Relaxed structures: P63/mmc TaS2(0001) on Pm-3m ZrRh3(111)

3 cells of TaS2(0001) on 1 of ZrRh3(111), with [01-10] along [10-1]; the film is strained by −3.6% and −3.6% in the plane and +2.9% along its normal. The learned potential PET-MAD placed the film on the substrate, for up to three pairs of terminations. DFT then relaxed up to 6 Å on each side of the interface, with the rest of the substrate held and the rest of the film rigid, and the same atoms of each slab alone.

The interface (18 Rh, 12 S, 6 Ta and 6 Zr atoms), relaxed in r2SCAN+rVV10:
42
Lattice="5.5464 0 0 -2.7732 4.8034 0 0 0 35.84" pbc="T T F"
Rh 0.003 1.613 6.565
Zr 2.776 1.602 6.587
Rh -1.376 3.999 6.563
Rh 1.379 4.001 6.563
Rh 1.391 0.806 8.764
Rh 4.155 0.804 8.765
Zr -0.004 3.205 8.768
Rh 2.773 3.197 8.765
Zr 0 0 11.025
Rh 2.773 0 11.025
Rh -1.387 2.402 11.025
Rh 1.387 2.402 11.025
Rh 0.004 1.599 13.283
Zr 2.777 1.596 13.277
Rh -1.383 3.997 13.28
Rh 1.388 3.999 13.282
Zr 0.004 3.2 15.53
Rh 2.756 3.218 15.55
Rh 1.381 0.771 15.554
Rh 4.194 0.8 15.553
Rh 2.806 0.028 17.712
Rh 1.407 2.362 17.716
Rh 4.122 2.406 17.712
Zr 2.776 4.796 17.914
S 0.947 1.653 19.93
S -1.794 3.142 19.933
S 0.863 4.775 19.933
Ta -2.765 4.791 21.497
Ta 2.778 1.593 21.57
Ta 0.007 3.192 21.595
S 0.92 1.562 23.136
S 3.688 3.213 23.136
S 0.959 4.8 23.133
S 4.62 1.585 26.085
S 1.847 3.186 26.085
S -0.927 4.787 26.085
Ta 2.768 1.585 27.67
Ta -0.005 3.186 27.67
Ta 2.768 4.787 27.67
S 4.62 1.584 29.267
S 1.846 3.186 29.267
S -0.927 4.787 29.267

The strained slab of P63/mmc TaS2(0001) alone (12 S and 6 Ta atoms), relaxed in r2SCAN+rVV10:
18
Lattice="5.5464 0 0 -2.7732 4.8034 0 0 0 22.4" pbc="T T F"
S 0.921 1.583 6.538
S 3.694 3.184 6.538
S 0.921 4.785 6.538
Ta 2.774 1.59 8.133
Ta 0 3.19 8.133
Ta 2.773 4.792 8.133
S 0.923 1.587 9.72
S 3.696 3.188 9.72
S 0.923 4.789 9.72
S 4.61 1.593 12.703
S 1.837 3.195 12.703
S -0.937 4.796 12.703
Ta 2.758 1.593 14.288
Ta -0.015 3.194 14.288
Ta 2.758 4.796 14.288
S 4.61 1.593 15.885
S 1.836 3.194 15.885
S -0.937 4.795 15.885
